Relaxed structures: BaSrGa4O8

One point defect at a time was put into BaSrGa4O8: O vacancy (site 1 of 3); Ga vacancy; Cu interstitial. The perfect cell has 28 atoms. Its lattice was held, and the atoms relaxed.

BaSrGa4O8 (Imm2), relaxed in r2SCAN:
{"group": "Imm2", "cell": {"a": 8.447, "b": 9.283, "c": 5.237}, "sites": [["Ba", "2a", 0, 0, 0.9955], ["Ga", "8e", 0.2068, 0.3324, 0.0344], ["O", "4c", 0.2025, 0, 0.4138], ["O", "4d", 0, 0.3223, 0.9257], ["O", "8e", 0.2131, 0.3319, 0.386], ["Sr", "2b", 0, 0.5, 0.5602]]}

BaSrGa4O8 (Imm2), relaxed in PBEsol:
{"group": "Imm2", "cell": {"a": 8.399, "b": 9.239, "c": 5.239}, "sites": [["Ba", "2a", 0, 0, 0.9972], ["Ga", "8e", 0.2076, 0.3323, 0.0352], ["O", "4c", 0.2004, 0, 0.4104], ["O", "4d", 0, 0.3201, 0.9218], ["O", "8e", 0.2129, 0.3343, 0.3876], ["Sr", "2b", 0, 0.5, 0.5635]]}

BaSrGa4O8 (Imm2), relaxed in r2SCAN+D3(BJ)-ATM:
{"group": "Imm2", "cell": {"a": 8.416, "b": 9.265, "c": 5.222}, "sites": [["Ba", "2a", 0, 0, 0.9933], ["Ga", "8e", 0.2072, 0.3326, 0.0345], ["O", "4c", 0.201, 0, 0.4142], ["O", "4d", 0, 0.3224, 0.9249], ["O", "8e", 0.2129, 0.3323, 0.3868], ["Sr", "2b", 0, 0.5, 0.5599]]}

A neutral O vacancy (site 1 of 3) in BaSrGa4O8 (Imm2), 28-atom cell, relaxed in r2SCAN:
27
Lattice="-4.2235 4.6413 2.6187 4.2235 4.6413 2.6187 4.2235 4.6413 -7.8562" pbc="T T T"
O 5.96 7.514 -5.815
O 2.429 7.762 -5.841
O 2.561 4.693 -5.685
Ga 1.762 6.24 -5.039
Sr 4.29 9.257 -4.933
O 1.892 3.119 -3.214
O 1.8 6.386 -3.196
O 4.232 10.953 -3.011
O 4.251 7.672 -2.934
Ba 4.191 4.778 -2.527
Ga 6.033 7.757 -2.457
Ga 2.471 10.586 -2.455
Sr 0.017 4.651 -2.365
Ga 2.462 7.987 -2.449
O 2.398 7.73 -0.588
O 2.429 10.843 -0.593
O -0.011 2.985 -0.454
O 0 6.147 -0.389
O 2.568 4.595 -0.282
Ga 1.703 3.014 0.202
Ga -1.734 6.197 0.186
Ga 1.735 6.202 0.167
O -1.799 6.166 2.029
O 1.793 6.209 2.02
O 1.638 9.29 2.237
Ba 4.104 4.546 2.294
Ga 2.487 7.734 2.79

A neutral O vacancy (site 1 of 3) in BaSrGa4O8 (Imm2), 28-atom cell, relaxed in PBEsol:
27
Lattice="-4.1993 4.6195 2.6194 4.1993 4.6195 2.6194 4.1993 4.6195 -7.8582" pbc="T T T"
O 5.905 7.5 -5.814
O 2.438 7.748 -5.84
O 2.561 4.68 -5.719
Ga 1.763 6.221 -5.043
Sr 4.271 9.218 -4.903
O 1.931 3.132 -3.2
O 1.79 6.342 -3.192
O 4.208 10.938 -3.031
O 4.229 7.63 -2.899
Ba 4.173 4.796 -2.501
Ga 2.451 10.549 -2.458
Sr 0.019 4.606 -2.392
Ga 6.026 7.73 -2.45
Ga 2.425 7.961 -2.447
O 2.323 7.729 -0.575
O 2.412 10.774 -0.586
O -0.013 2.923 -0.513
O -0.005 6.01 -0.409
O 2.594 4.575 -0.271
Ga 1.687 3.002 0.199
Ga -1.722 6.16 0.199
Ga 1.715 6.168 0.172
O -1.773 6.124 2.046
O 1.766 6.167 2.029
Ba 4.081 4.532 2.23
O 1.576 9.247 2.262
Ga 2.474 7.699 2.787

A neutral O vacancy (site 1 of 3) in BaSrGa4O8 (Imm2), 28-atom cell, relaxed in r2SCAN+D3(BJ)-ATM:
27
Lattice="-4.208 4.6323 2.6108 4.208 4.6323 2.6108 4.208 4.6323 -7.8325" pbc="T T T"
O 5.935 7.502 -5.794
O 2.421 7.749 -5.82
O 2.57 4.684 -5.663
Ga 1.758 6.226 -5.023
Sr 4.272 9.239 -4.921
O 1.883 3.116 -3.201
O 1.789 6.372 -3.182
O 4.217 10.93 -3.007
O 4.235 7.66 -2.928
Ba 4.176 4.766 -2.529
Ga 6.014 7.743 -2.45
Ga 2.457 10.563 -2.451
Sr 0.018 4.641 -2.36
Ga 2.447 7.975 -2.444
O 2.386 7.721 -0.583
O 2.421 10.819 -0.591
O -0.011 2.978 -0.458
O -0.002 6.133 -0.389
O 2.566 4.586 -0.285
Ga 1.699 3.011 0.202
Ga -1.733 6.183 0.186
Ga 1.732 6.189 0.165
O -1.794 6.149 2.028
O 1.785 6.192 2.016
O 1.621 9.271 2.231
Ba 4.095 4.54 2.295
Ga 2.474 7.72 2.78

A neutral Ga vacancy in BaSrGa4O8 (Imm2), 28-atom cell, spin-polarized, relaxed in r2SCAN:
27
Lattice="-4.2235 4.6413 2.6187 4.2235 4.6413 2.6187 4.2235 4.6413 -7.8562" pbc="T T T"
O 2.398 7.712 -5.884
O 5.999 7.671 -5.775
O 2.528 4.627 -5.711
Ga 1.755 6.186 -5.097
Sr 4.185 9.258 -4.964
O 1.813 3.075 -3.235
O 1.841 6.192 -3.249
O 1.733 9.253 -3.079
O 4.257 7.576 -3.044
O 4.225 10.9 -3.029
Ga 2.518 7.698 -2.477
Ga 5.99 7.717 -2.468
Ga 2.501 10.79 -2.417
Sr 0.158 4.745 -2.184
O 2.449 7.999 -0.641
O 2.494 10.819 -0.57
O -0.029 3.073 -0.369
O 2.58 4.532 -0.447
O -0.067 6.493 -0.366
Ba 0.069 9.233 0.002
Ga -1.815 6.196 0.231
Ga 1.688 3.073 0.257
O 1.772 6.106 2.104
O -1.882 6.19 2.058
O 1.668 9.292 2.199
Ba 4.127 4.64 2.461
Ga 2.421 7.693 2.733

A neutral Ga vacancy in BaSrGa4O8 (Imm2), 28-atom cell, spin-polarized, relaxed in PBEsol:
27
Lattice="-4.1993 4.6195 2.6194 4.1993 4.6195 2.6194 4.1993 4.6195 -7.8582" pbc="T T T"
O 2.42 7.687 -5.869
O 5.947 7.658 -5.78
O 2.511 4.604 -5.742
Ga 1.755 6.164 -5.081
Sr 4.153 9.204 -4.912
O 1.811 3.068 -3.232
O 1.828 6.146 -3.233
O 1.751 9.21 -3.174
O 4.224 7.517 -3.031
O 4.208 10.907 -3.047
Ga 5.96 7.67 -2.468
Ga 2.481 7.666 -2.438
Ga 2.474 10.741 -2.442
Sr 0.145 4.72 -2.177
O 2.387 8.041 -0.638
O 2.48 10.746 -0.588
O 2.549 4.53 -0.474
O -0.024 3.001 -0.424
O -0.075 6.492 -0.415
Ba 0.052 9.171 0.067
Ga 1.688 3.073 0.243
Ga -1.779 6.157 0.242
O -1.848 6.142 2.072
O 1.77 6.04 2.161
O 1.641 9.237 2.22
Ba 4.113 4.615 2.439
Ga 2.422 7.646 2.75

A neutral Ga vacancy in BaSrGa4O8 (Imm2), 28-atom cell, spin-polarized, relaxed in r2SCAN+D3(BJ)-ATM:
27
Lattice="-4.208 4.6323 2.6108 4.208 4.6323 2.6108 4.208 4.6323 -7.8325" pbc="T T T"
O 2.382 7.702 -5.874
O 5.971 7.656 -5.751
O 2.528 4.621 -5.7
Ga 1.749 6.175 -5.084
Sr 4.167 9.238 -4.952
O 1.817 3.078 -3.219
O 1.835 6.176 -3.238
O 1.709 9.23 -3.055
O 4.241 7.562 -3.033
O 4.207 10.874 -3.025
Ga 2.504 7.68 -2.459
Ga 5.973 7.706 -2.458
Ga 2.488 10.766 -2.407
Sr 0.16 4.733 -2.175
O 2.443 7.973 -0.624
O 2.491 10.796 -0.561
O -0.031 3.056 -0.372
O 2.575 4.531 -0.433
O -0.046 6.472 -0.355
Ba 0.07 9.219 -0.011
Ga -1.797 6.187 0.231
Ga 1.681 3.068 0.26
O 1.75 6.096 2.072
O -1.87 6.179 2.057
O 1.658 9.282 2.187
Ba 4.111 4.636 2.44
Ga 2.401 7.677 2.711

A neutral Cu interstitial in BaSrGa4O8 (Imm2), 28-atom cell, relaxed in r2SCAN:
29
Lattice="-4.2235 4.6413 2.6187 4.2235 4.6413 2.6187 4.2235 4.6413 -7.8562" pbc="T T T"
O 2.429 7.698 -5.777
O 6.156 7.698 -5.777
O 2.627 4.579 -5.587
Ba 0.069 9.252 -5.073
Ga 1.764 6.143 -5.05
Sr 4.292 9.221 -4.994
O 1.795 3.065 -3.233
O 1.814 6.165 -3.214
O 4.292 7.511 -3.16
O 4.292 10.776 -3.084
O 1.735 9.22 -2.968
Ga 2.606 7.637 -2.452
Ga 5.979 7.637 -2.452
Ga 2.597 10.784 -2.431
Sr 0.069 4.617 -2.228
Ba 0.069 9.234 -0.768
O 2.566 7.706 -0.614
O 2.547 10.807 -0.595
O 2.455 4.643 -0.486
O 0.069 6.412 -0.406
O 0.069 2.966 -0.286
Ga 1.822 3.026 0.244
Ga -1.653 6.269 0.226
Ga 1.791 6.269 0.226
O -1.751 6.145 2.057
O 1.889 6.145 2.057
O 1.906 9.284 2.132
Cu 0.069 9.281 2.235
Ga 2.539 7.668 2.863

A neutral Cu interstitial in BaSrGa4O8 (Imm2), 28-atom cell, relaxed in PBEsol:
29
Lattice="-4.1993 4.6195 2.6194 4.1993 4.6195 2.6194 4.1993 4.6195 -7.8582" pbc="T T T"
O 2.412 7.687 -5.763
O 6.124 7.687 -5.763
O 2.643 4.557 -5.596
Ba 0.068 9.21 -5.087
Ga 1.759 6.112 -5.045
Sr 4.268 9.176 -4.981
O 1.779 3.073 -3.227
O 1.803 6.109 -3.204
O 4.268 7.461 -3.184
O 4.268 10.742 -3.11
O 1.693 9.176 -2.977
Ga 2.584 7.597 -2.451
Ga 5.951 7.597 -2.451
Ga 2.577 10.732 -2.426
Sr 0.068 4.593 -2.215
Ba 0.068 9.192 -0.782
O 2.557 7.692 -0.608
O 2.534 10.729 -0.585
O 2.448 4.622 -0.497
O 0.068 6.398 -0.432
O 0.068 2.923 -0.311
Ga -1.646 6.25 0.235
Ga 1.783 6.25 0.235
Ga 1.815 3.007 0.258
O -1.734 6.097 2.069
O 1.871 6.097 2.069
O 1.888 9.241 2.122
Cu 0.068 9.244 2.221
Ga 2.521 7.627 2.877

A neutral Cu interstitial in BaSrGa4O8 (Imm2), 28-atom cell, relaxed in r2SCAN+D3(BJ)-ATM:
29
Lattice="-4.208 4.6323 2.6108 4.208 4.6323 2.6108 4.208 4.6323 -7.8325" pbc="T T T"
O 2.418 7.688 -5.755
O 6.136 7.688 -5.755
O 2.623 4.571 -5.57
Ba 0.069 9.238 -5.059
Ga 1.758 6.131 -5.033
Sr 4.277 9.2 -4.983
O 1.781 3.062 -3.22
O 1.802 6.152 -3.199
O 4.277 7.489 -3.158
O 4.277 10.752 -3.081
O 1.723 9.203 -2.959
Ga 2.595 7.623 -2.445
Ga 5.959 7.623 -2.445
Ga 2.587 10.763 -2.422
Sr 0.069 4.608 -2.213
Ba 0.069 9.218 -0.756
O 2.564 7.695 -0.609
O 2.544 10.784 -0.589
O 2.439 4.634 -0.501
O 0.069 6.412 -0.407
O 0.069 2.951 -0.282
Ga 1.821 3.02 0.244
Ga -1.651 6.257 0.224
Ga 1.788 6.257 0.224
O -1.745 6.126 2.053
O 1.882 6.126 2.053
O 1.906 9.266 2.11
Cu 0.069 9.258 2.232
Ga 2.524 7.652 2.855
